Relaxed point defects in Y5Cu2Pd2 (I4/mmm)

Each is one defect in a periodic cell, named by the atoms that it adds and removes. Nearby atoms may have rearranged, and its site needn't be the most stable one. Unless it was free, the lattice is the bulk crystal's, which may come from another functional.

One interstitial H atom (Cu4HPd4Y10, net moment 1.7 μB), relaxed in r2SCAN with the lattice free:
19
Lattice="3.5251 3.5251 0 3.5189 -3.5189 0 -5.2784 5.2783 -16.3595" pbc="T T T"
Y -1.752 5.279 -16.301
Y 1.768 5.28 -16.301
Cu -3.51 3.522 -14.587
Cu 0.002 3.511 -14.587
Y -1.749 5.278 -12.882
Y 1.766 5.281 -12.882
Pd -3.517 3.535 -11.191
Pd 0.009 3.499 -11.191
Y 1.777 1.758 -9.449
Y 1.759 5.282 -9.449
H 3.527 1.76 -8.122
Y 0.006 3.529 -6.794
Y 3.529 3.511 -6.794
Pd 1.783 -1.765 -5.052
Pd 1.747 1.761 -5.052
Y 3.526 0.003 -3.361
Y 3.529 3.518 -3.361
Cu 1.77 -1.758 -1.657
Cu 1.759 1.754 -1.657
